Relaxed structures: F-43m CdTe(110) on C2/c GdNbO4(110)

3 cells of CdTe(110) on 3 of GdNbO4(110), with [001] along [1-12]; the film is strained by +3.6% and −0.2% in the plane and −1.6% along its normal. The learned potential PET-MAD placed the film on the substrate, for up to three pairs of terminations. DFT then relaxed up to 6 Å on each side of the interface, with the rest of the substrate held and the rest of the film rigid, and the same atoms of each slab alone.

The interface (30 Cd, 24 Gd, 24 Nb, 96 O and 30 Te atoms), relaxed in r2SCAN+rVV10:
204
Lattice="2.7464 6.1138 0 -12.5386 6.1138 0 0 0 56" pbc="T T F"
O -8.545 6.082 7.535
O -3.45 6.082 7.535
O 1.645 6.082 7.535
Gd -4.9 4.344 8.002
Gd 0.195 4.344 8.002
Gd -7.248 10.458 8.002
O -4.074 2.259 8.112
O -11.518 8.373 8.112
O -6.423 8.373 8.112
O -1.444 2.837 8.446
O -8.887 8.951 8.446
O -3.793 8.951 8.446
Nb -0.137 0.909 8.782
Nb -7.58 7.023 8.782
Nb -2.485 7.023 8.782
O -11.328 5.699 9.111
O -6.233 5.699 9.111
O -1.138 5.699 9.111
O -8.88 4.39 9.787
O -3.785 4.39 9.787
O 1.31 4.39 9.787
Nb -2.581 2.932 9.957
Nb -10.025 9.046 9.957
Nb -4.93 9.046 9.957
O -1.244 1.056 10.372
O -8.688 7.17 10.372
O -3.593 7.17 10.372
O -11.19 7.806 10.829
O -6.095 7.806 10.829
O -1 7.806 10.829
O -6.491 3.663 11.182
O -1.396 3.663 11.182
Gd -10.284 5.662 11.229
Gd -5.189 5.662 11.229
Gd -0.094 5.662 11.229
O -8.84 9.777 11.182
Gd -0.264 2.081 12.431
Gd -7.708 8.195 12.431
Gd -2.613 8.195 12.431
O -4.057 4.053 12.466
O 1.038 4.053 12.466
O -6.405 10.166 12.466
O -11.866 6.012 12.863
O -6.771 6.012 12.863
O -1.676 6.012 12.863
O -9.319 6.646 13.169
O -4.224 6.646 13.169
O 0.871 6.646 13.169
Nb -7.922 4.708 13.677
Nb -2.827 4.708 13.677
Nb -10.271 10.822 13.677
O -6.728 3.315 13.938
O -1.633 3.315 13.938
O -9.077 9.428 13.938
O -4.219 2.101 14.435
O 0.876 2.101 14.435
O -6.568 8.215 14.435
Nb -10.469 6.822 14.696
Nb -5.374 6.822 14.696
Nb -0.279 6.822 14.696
O -9.073 4.883 15.204
O -3.978 4.883 15.204
O 1.117 4.883 15.204
O -6.525 5.518 15.51
O -1.43 5.518 15.51
O -8.874 11.632 15.51
O -1.832 1.371 15.949
O -9.276 7.485 15.949
O -4.181 7.485 15.949
Gd -5.573 3.333 15.962
Gd -0.478 3.333 15.962
Gd -7.922 9.447 15.962
O 0.677 1.738 17.208
Gd -8.121 5.891 17.195
Gd -3.026 5.891 17.195
Gd 2.069 5.891 17.195
O -6.767 7.852 17.208
O -1.672 7.852 17.208
O -7.169 3.706 17.646
O -2.074 3.706 17.646
O -9.518 9.82 17.646
O -4.621 4.34 17.952
O 0.474 4.341 17.952
O -6.97 10.454 17.952
Nb -3.225 2.402 18.46
Nb -10.668 8.516 18.46
Nb -5.573 8.516 18.46
O -2.031 1.009 18.721
O -9.475 7.122 18.721
O -4.38 7.122 18.721
O -12.061 5.909 19.218
O -6.966 5.909 19.218
O -1.871 5.909 19.218
Nb -5.772 4.516 19.479
Nb -0.677 4.516 19.479
Nb -8.121 10.63 19.479
O -4.375 2.577 19.987
O 0.72 2.577 19.987
O -6.724 8.691 19.987
O -1.828 3.212 20.293
O -9.271 9.326 20.293
O -4.176 9.326 20.293
Gd -0.881 1.034 20.739
O -9.672 5.166 20.734
O 0.536 5.173 20.705
Gd -8.344 7.139 20.727
O -4.606 5.191 20.754
Gd -3.22 7.15 20.768
Gd -3.397 3.594 21.986
O -7.22 5.5 21.982
O -2.07 5.561 21.985
Gd -5.767 9.648 21.984
Gd -10.865 9.685 21.951
O -9.522 11.65 21.98
O -2.531 1.43 22.296
O -9.933 7.521 22.376
O -4.816 7.507 22.496
O 0.071 2.072 22.759
O -7.359 8.111 22.799
O -2.272 8.217 22.819
Nb -11.074 6.236 23.211
Nb -6.047 6.229 23.197
Nb -0.863 6.288 23.209
O 0.286 4.809 23.412
O -4.716 4.941 23.537
O -7.183 10.86 23.479
O -2.316 3.533 24.096
O -4.691 9.606 24.113
O -9.784 9.655 24.08
Nb -0.962 2.205 24.382
Nb -8.486 8.316 24.368
Nb -3.33 8.274 24.452
O -12.229 6.44 24.665
O -2.074 6.427 24.669
O -7.036 6.386 24.769
O 0.564 6.958 24.945
O -9.574 6.951 25.018
Gd -8.689 4.876 25.306
Gd 1.438 4.904 25.282
Gd -3.585 4.847 25.368
O -5.124 3.156 25.62
O -4.283 7.046 25.642
O -0.018 3.106 25.664
O -7.586 9.161 25.767
Cd -3.673 7.613 27.781
Te -0.85 7.782 27.844
Cd -7.874 9.345 28.027
Te -9.402 11.737 27.961
Te -5.131 9.944 28.146
Cd 0.479 5.594 28.843
Te -4.38 5.801 30.039
Cd -3.306 3.164 30.176
Cd -11.432 7.196 30.199
Te -8.663 7.71 30.178
Te -0.429 3.489 30.344
Cd -7.135 5.326 30.374
Cd 0.361 5.183 32.485
Cd -3.819 7.221 32.485
Te -1.021 7.69 32.485
Cd -7.998 9.259 32.485
Te -5.2 9.728 32.485
Te -9.38 11.766 32.485
Cd -3.102 3.145 34.757
Te -0.304 3.614 34.756
Cd -7.282 5.183 34.757
Te -4.484 5.652 34.756
Cd -11.461 7.221 34.757
Te -8.663 7.69 34.756
Cd 0.361 5.183 37.028
Cd -3.819 7.221 37.028
Te -1.021 7.69 37.028
Cd -7.998 9.259 37.028
Te -5.2 9.728 37.028
Te -9.38 11.766 37.028
Cd -3.102 3.145 39.299
Te -0.304 3.614 39.299
Cd -7.282 5.183 39.299
Te -4.484 5.652 39.299
Cd -11.461 7.221 39.299
Te -8.663 7.69 39.299
Cd 0.361 5.183 41.57
Cd -3.819 7.221 41.57
Te -1.021 7.69 41.57
Cd -7.998 9.259 41.57
Te -5.2 9.728 41.57
Te -9.38 11.766 41.57
Cd -3.102 3.145 43.842
Te -0.304 3.614 43.842
Cd -7.282 5.183 43.842
Te -4.484 5.652 43.842
Cd -11.461 7.221 43.842
Te -8.663 7.69 43.842
Te -1.032 7.65 46.08
Te -5.212 9.688 46.08
Te -9.391 11.726 46.08
Cd 0.35 5.137 46.183
Cd -3.829 7.175 46.183
Cd -8.009 9.213 46.183
Cd -2.923 3.587 47.756
Cd -7.102 5.625 47.756
Cd -11.282 7.663 47.756
Te -0.258 3.74 48.545
Te -4.438 5.778 48.545
Te -8.617 7.816 48.545

The strained slab of F-43m CdTe(110) alone (30 Cd and 30 Te atoms), relaxed in r2SCAN+rVV10:
60
Lattice="2.7464 6.1138 0 -12.5386 6.1138 0 0 0 34.56" pbc="T T F"
Te -1.003 7.835 6.9
Te -5.183 9.874 6.901
Te -9.363 11.911 6.902
Cd 0.511 5.643 7.689
Cd -3.669 7.681 7.688
Cd -7.848 9.72 7.69
Cd -3.141 3.118 9.261
Cd -7.321 5.157 9.261
Cd -11.501 7.195 9.261
Te -0.345 3.592 9.364
Te -4.524 5.63 9.365
Te -8.705 7.669 9.364
Cd 0.331 5.201 11.601
Cd -3.848 7.239 11.601
Te -1.05 7.708 11.601
Cd -8.028 9.277 11.601
Te -5.23 9.746 11.601
Te -9.409 11.784 11.601
Cd -3.132 3.163 13.872
Te -0.334 3.632 13.872
Cd -7.311 5.201 13.872
Te -4.513 5.67 13.872
Cd -11.491 7.239 13.872
Te -8.693 7.708 13.872
Cd 0.331 5.201 16.143
Cd -3.848 7.239 16.143
Te -1.05 7.708 16.143
Cd -8.028 9.277 16.143
Te -5.23 9.746 16.143
Te -9.409 11.784 16.143
Cd -3.132 3.163 18.415
Te -0.334 3.632 18.415
Cd -7.311 5.201 18.415
Te -4.513 5.67 18.415
Cd -11.491 7.239 18.415
Te -8.693 7.708 18.415
Cd 0.331 5.201 20.686
Cd -3.848 7.239 20.686
Te -1.05 7.708 20.686
Cd -8.028 9.277 20.686
Te -5.23 9.746 20.686
Te -9.409 11.784 20.686
Cd -3.132 3.163 22.957
Te -0.334 3.632 22.957
Cd -7.311 5.201 22.957
Te -4.513 5.67 22.957
Cd -11.491 7.239 22.957
Te -8.693 7.708 22.957
Te -1.062 7.668 25.196
Te -5.241 9.706 25.196
Te -9.421 11.744 25.196
Cd 0.321 5.155 25.298
Cd -3.859 7.193 25.298
Cd -8.038 9.231 25.298
Cd -2.952 3.605 26.872
Cd -7.132 5.643 26.872
Cd -11.311 7.681 26.872
Te -0.287 3.758 27.66
Te -4.467 5.796 27.66
Te -8.647 7.834 27.66
